Relaxed structures: P63/mmc Zr2InN(0001) on Fm-3m Au(110)

5 cells of Zr2InN(0001) on 4 of Au(110), with [1-100] along [1-10]; the film is strained by +2.2% and +0.1% in the plane and −1.0% along its normal. The learned potential PET-MAD placed the film on the substrate, for up to three pairs of terminations. DFT then relaxed up to 6 Å on each side of the interface, with the rest of the substrate held and the rest of the film rigid, and the same atoms of each slab alone.

The interface (32 Au, 10 In, 10 N and 20 Zr atoms), relaxed in r2SCAN+rVV10:
72
Lattice="-5.8147 0 0 -2.9074 -8.2232 0 0 0 38.4" pbc="T T F"
Au -7.262 -6.171 6.964
Au -4.355 -6.171 6.964
Au -4.355 -2.059 6.964
Au -1.447 -2.059 6.964
Au -5.81 -4.115 8.223
Au -2.903 -4.115 8.223
Au -5.81 -0.004 8.223
Au -2.903 -0.004 8.223
Au -7.264 -6.169 9.807
Au -4.357 -6.169 9.807
Au -4.357 -2.057 9.807
Au -1.45 -2.057 9.807
Au -5.813 -4.111 11.221
Au -2.906 -4.111 11.221
Au -5.813 0.001 11.221
Au -2.906 0.001 11.221
Au -7.266 -6.173 12.691
Au -4.361 -6.16 12.691
Au -4.358 -2.054 12.7
Au -1.455 -2.055 12.678
Au -5.805 -8.218 14.144
Au -2.914 -8.214 14.122
Au -5.821 -4.119 14.125
Au -2.9 -4.118 14.141
Au -4.366 -2.055 15.629
Au -1.438 -2.059 15.607
Au -7.263 -6.209 15.656
Au -4.36 -6.128 15.653
Au -2.931 -8.217 17.024
Au -5.838 -4.118 17.032
Au -2.88 -4.07 17.046
Au -2.876 -0.045 17.053
Zr -1.44 -2.041 18.975
Zr -4.375 -6.958 19.138
Zr -7.29 -5.348 19.144
Zr -4.394 -3.67 19.293
Zr -4.398 -0.412 19.295
N -6.309 -6.987 20.399
N -3.407 -5.326 20.401
N -6.395 -3.695 20.393
N -3.348 -2.043 20.378
N -0.583 -0.391 20.394
Zr -2.466 -6.969 21.621
Zr -5.371 -5.342 21.617
Zr -2.439 -3.681 21.612
Zr -5.4 -2.044 21.618
Zr -2.438 -0.412 21.611
In -4.394 -6.978 24.076
In -7.301 -5.334 24.076
In -4.394 -3.689 24.076
In -1.487 -2.044 24.076
In -4.394 -0.4 24.076
Zr -2.467 -6.976 26.525
Zr -5.375 -5.332 26.525
Zr -2.467 -3.687 26.525
Zr -5.375 -2.042 26.525
Zr -2.467 -0.398 26.525
N -6.344 -6.977 27.775
N -3.436 -5.332 27.775
N -6.344 -3.688 27.775
N -3.436 -2.043 27.775
N -0.529 -0.398 27.775
Zr -4.408 -6.977 28.982
Zr -7.316 -5.332 28.982
Zr -4.408 -3.687 28.982
Zr -1.501 -2.043 28.982
Zr -4.408 -0.398 28.982
In -2.473 -6.979 31.459
In -5.38 -5.334 31.459
In -2.473 -3.69 31.459
In -5.38 -2.045 31.459
In -2.473 -0.4 31.459

The strained slab of P63/mmc Zr2InN(0001) alone (10 In, 10 N and 20 Zr atoms), relaxed in r2SCAN+rVV10:
40
Lattice="-5.8147 0 0 -2.9074 -8.2232 0 0 0 25.6" pbc="T T F"
Zr -4.385 -6.967 6.674
Zr -7.292 -5.322 6.674
Zr -4.385 -3.677 6.674
Zr -1.477 -2.033 6.674
Zr -4.385 -0.388 6.674
N -6.324 -6.97 7.904
N -3.417 -5.325 7.904
N -6.324 -3.68 7.904
N -3.417 -2.036 7.904
N -0.509 -0.391 7.904
Zr -8.26 -6.971 9.101
Zr -5.353 -5.326 9.101
Zr -2.445 -3.682 9.101
Zr -5.353 -2.037 9.101
Zr -2.445 -0.392 9.101
In -4.378 -6.973 11.564
In -7.286 -5.329 11.564
In -4.378 -3.684 11.564
In -1.471 -2.039 11.564
In -4.378 -0.395 11.564
Zr -8.266 -6.971 14.013
Zr -5.359 -5.327 14.013
Zr -2.451 -3.682 14.013
Zr -5.359 -2.037 14.013
Zr -2.451 -0.393 14.013
N -6.328 -6.972 15.263
N -3.421 -5.327 15.263
N -6.328 -3.683 15.263
N -3.421 -2.038 15.263
N -0.513 -0.393 15.263
Zr -4.393 -6.972 16.47
Zr -7.3 -5.327 16.47
Zr -4.393 -3.683 16.47
Zr -1.485 -2.038 16.47
Zr -4.393 -0.393 16.47
In -8.272 -6.974 18.947
In -5.364 -5.329 18.947
In -2.457 -3.685 18.947
In -5.364 -2.04 18.947
In -2.457 -0.395 18.947

The interface (32 Au, 10 In, 10 N and 20 Zr atoms), relaxed in r2SCAN+rVV10:
72
Lattice="-5.8147 0 0 -2.9074 -8.2232 0 0 0 38.4" pbc="T T F"
Au -7.262 -6.171 7.02
Au -4.355 -6.171 7.02
Au -4.355 -2.059 7.02
Au -1.447 -2.059 7.02
Au -5.81 -4.115 8.279
Au -2.903 -4.115 8.279
Au -5.81 -0.004 8.279
Au -2.903 -0.004 8.279
Au -7.264 -6.169 9.863
Au -4.357 -6.169 9.863
Au -4.357 -2.057 9.863
Au -1.45 -2.057 9.863
Au -5.813 -4.111 11.277
Au -2.906 -4.111 11.277
Au -5.813 0.001 11.277
Au -2.906 0.001 11.277
Au -7.263 -6.178 12.747
Au -4.357 -6.154 12.748
Au -4.361 -2.054 12.737
Au -1.444 -2.055 12.746
Au -5.795 -8.216 14.159
Au -2.907 -8.206 14.189
Au -5.815 -4.119 14.191
Au -2.888 -4.118 14.158
Au -4.329 -2.056 15.61
Au -4.34 -6.174 15.705
Au -7.244 -6.149 15.698
Au -1.435 -2.046 15.704
Au -5.824 -8.202 17.03
Au -2.914 -4.125 17.036
Au -5.76 -4.036 17.102
Au -5.752 -0.067 17.108
In -4.378 -2.049 18.938
In -7.284 -6.919 19.117
In -4.384 -5.383 19.128
In -1.519 -3.639 19.279
In -1.527 -0.425 19.283
Zr -5.431 -6.952 21.597
Zr -2.519 -5.352 21.593
Zr -5.413 -3.669 21.606
Zr -2.548 -2.042 21.593
Zr -5.41 -0.411 21.605
N -3.495 -6.985 22.831
N -6.4 -5.313 22.833
N -3.483 -3.695 22.846
N -6.416 -2.036 22.826
N -3.481 -0.383 22.846
Zr -7.369 -6.965 24.06
Zr -4.462 -5.32 24.06
Zr -1.555 -3.676 24.06
Zr -4.462 -2.031 24.06
Zr -1.555 -0.387 24.06
In -5.437 -6.964 26.507
In -2.53 -5.32 26.507
In -5.437 -3.675 26.507
In -2.53 -2.03 26.507
In -5.437 -0.386 26.507
Zr -7.351 -6.971 28.961
Zr -4.443 -5.326 28.961
Zr -1.536 -3.682 28.961
Zr -4.443 -2.037 28.961
Zr -1.536 -0.392 28.961
N -3.475 -6.971 30.14
N -6.382 -5.326 30.14
N -3.475 -3.682 30.14
N -6.383 -2.037 30.14
N -3.475 -0.392 30.14
Zr -5.423 -6.974 31.418
Zr -2.516 -5.329 31.418
Zr -5.423 -3.684 31.418
Zr -2.516 -2.04 31.418
Zr -5.423 -0.395 31.418

The strained slab of P63/mmc Zr2InN(0001) alone (10 In, 10 N and 20 Zr atoms), relaxed in r2SCAN+rVV10:
40
Lattice="-5.8147 0 0 -2.9074 -8.2232 0 0 0 25.6" pbc="T T F"
In -7.327 -6.984 6.666
In -4.42 -5.339 6.666
In -1.513 -3.695 6.666
In -4.42 -2.05 6.666
In -1.513 -0.406 6.666
Zr -5.418 -6.972 9.134
Zr -2.51 -5.327 9.134
Zr -5.418 -3.683 9.134
Zr -2.51 -2.038 9.134
Zr -5.418 -0.393 9.134
N -3.479 -6.972 10.382
N -6.387 -5.328 10.382
N -3.479 -3.683 10.382
N -6.387 -2.038 10.382
N -3.479 -0.394 10.382
Zr -7.353 -6.968 11.588
Zr -4.446 -5.323 11.588
Zr -1.538 -3.679 11.588
Zr -4.446 -2.034 11.588
Zr -1.538 -0.39 11.588
In -5.421 -6.967 14.035
In -2.514 -5.323 14.035
In -5.421 -3.678 14.035
In -2.514 -2.034 14.035
In -5.421 -0.389 14.035
Zr -7.335 -6.974 16.489
Zr -4.427 -5.329 16.489
Zr -1.52 -3.685 16.489
Zr -4.427 -2.04 16.489
Zr -1.52 -0.395 16.489
N -3.459 -6.974 17.668
N -6.366 -5.329 17.668
N -3.459 -3.685 17.668
N -6.366 -2.04 17.668
N -3.459 -0.396 17.668
Zr -5.407 -6.977 18.947
Zr -2.5 -5.332 18.947
Zr -5.407 -3.687 18.947
Zr -2.5 -2.043 18.947
Zr -5.407 -0.398 18.947
